Relaxed structures from a DFT study of the aqueous cleavage of the Si-O bond of Si(OH)3-OH by acetic acid; 3 further explicit waters

They can include metastable forms and fragments. Learned potentials proposed many of the starting structures.

The reactants' complex (2 C, 14 H, 9 O and 1 Si atoms, singlet), relaxed in B3LYP-D4 in a continuum of water:
26
pbc="F F F"
O 1.546 0.302 1.94
Si 0.151 -0.318 1.389
O 0.015 -1.838 1.963
O -1.109 0.605 1.883
O 0.264 -0.298 -0.262
O 2.033 1.009 -1.712
C 2.98 1.659 -1.059
C 3.938 2.387 -1.954
O 3.062 1.663 0.169
O -2.062 -0.734 -1.601
O -2.534 -2.716 2.206
O -3.387 -0.496 0.812
H 2.098 0.818 1.299
H -0.898 -2.217 2.073
H -2.006 0.321 1.585
H -0.552 -0.466 -0.798
H 1.39 0.529 -1.101
H 3.382 3.112 -2.568
H 4.702 2.903 -1.361
H 4.412 1.669 -2.641
H -2.118 -1.598 -2.041
H -2.241 -0.083 -2.299
H -2.988 -2.005 1.696
H -2.712 -3.534 1.717
H -3.089 -0.567 -0.124
H -4.275 -0.107 0.79

The products' complex (2 C, 14 H, 9 O and 1 Si atoms, singlet), relaxed in B3LYP-D4 in a continuum of water:
26
pbc="F F F"
O -0.921 -0.8 -0.718
Si 0.222 0.339 -0.924
O 0.975 0.122 -2.339
O 1.244 0.443 0.333
O 1.629 -3.228 0.177
O -1.571 2.05 0.812
C -1.239 2.528 -0.264
C -1.625 3.893 -0.74
O -0.478 1.86 -1.136
O 2.482 -2.077 -2.165
O -1.842 -0.582 1.842
O 0.741 -1.46 2.168
H -1.353 -0.866 0.168
H 1.576 -0.677 -2.366
H 1.156 -0.215 1.07
H 1.286 -2.641 0.887
H -2.718 -0.849 2.161
H -0.712 4.481 -0.926
H -2.156 3.804 -1.701
H -2.256 4.398 -0.001
H 2.206 -2.489 -1.307
H 3.425 -1.879 -2.06
H -1.878 0.388 1.717
H 0.898 -3.834 -0.02
H -0.216 -1.253 2.273
H 1.124 -1.456 3.059

An intermediate (2 C, 14 H, 9 O and 1 Si atoms, singlet), relaxed in B3LYP-D4 in a continuum of water:
26
pbc="F F F"
O -2.171 0.495 -1.551
Si -0.738 0.19 -0.757
O -0.459 -1.225 0.068
O -0.008 -0.471 -2.202
O 0.397 1.427 -0.643
O -1.411 -0.556 2.412
C -1.767 0.571 2.013
C -2.46 1.546 2.93
O -1.576 0.99 0.804
O 3.068 0.993 -1.03
O 2.353 -1.264 -2.059
O 1.75 -2.784 -0.073
H -2.84 0.931 -1.005
H -0.754 -1.182 1.016
H -0.165 0.047 -3.004
H 2.125 1.227 -0.833
H 0.24 2.035 0.096
H -3.444 1.804 2.508
H -1.873 2.476 2.983
H -2.584 1.125 3.935
H 3.51 0.947 -0.168
H 2.793 -0.439 -1.65
H 2.261 -1.948 -1.306
H 1.352 -0.943 -2.197
H 1.513 -3.695 -0.309
H 0.889 -2.297 0.019

An intermediate (2 C, 14 H, 9 O and 1 Si atoms, singlet), relaxed in B3LYP-D4 in a continuum of water:
26
pbc="F F F"
O 0.81 0.105 -0.418
Si -0.498 -0.104 0.586
O -0.25 -0.12 2.228
O -2.025 -0.127 -0.065
O -0.699 1.723 0.734
O 1.362 -2.455 -0.698
C 0.384 -2.8 -0.016
C 0.051 -4.245 0.232
O -0.434 -1.95 0.54
O -1.338 3.035 -1.421
O 1.364 3.038 1.699
O 0.629 1.659 -2.675
H 1.22 -0.76 -0.673
H -0.058 -0.994 2.595
H -2.334 -1.005 -0.33
H -1.002 2.23 -0.091
H 0.774 1.099 -1.873
H 0.766 -4.906 -0.272
H -0.97 -4.45 -0.125
H 0.062 -4.437 1.316
H -0.664 2.613 -2.016
H -2.201 2.781 -1.785
H 1.332 3.125 2.665
H 0.084 2.221 1.122
H 1.446 2.17 -2.781
H 2.188 2.556 1.522

An intermediate (2 C, 14 H, 9 O and 1 Si atoms, singlet), relaxed in B3LYP-D4 in a continuum of water:
26
pbc="F F F"
O 1.2 -0.326 1.567
Si 0.575 0.513 0.049
O 2.137 0.46 -0.514
O 0.05 1.73 1.048
O -0.434 -0.77 -0.267
O -1.4 0.184 -2.526
C -0.758 1.241 -2.421
C -0.86 2.344 -3.438
O 0.055 1.487 -1.432
O 2.339 -2.67 1.225
O -2.222 -1.651 1.621
O -0.503 -0.715 3.494
H 0.553 -0.431 2.342
H 2.253 0.825 -1.403
H -0.411 2.45 0.594
H -0.929 -0.647 -1.117
H -2.271 -2.618 1.589
H 0.136 2.532 -3.868
H -1.568 2.083 -4.234
H -1.18 3.271 -2.937
H 3.291 -2.597 1.051
H 1.649 -1.215 1.426
H 1.978 -3.114 0.441
H -1.596 -1.398 0.898
H -0.844 0.107 3.879
H -1.239 -1.072 2.931
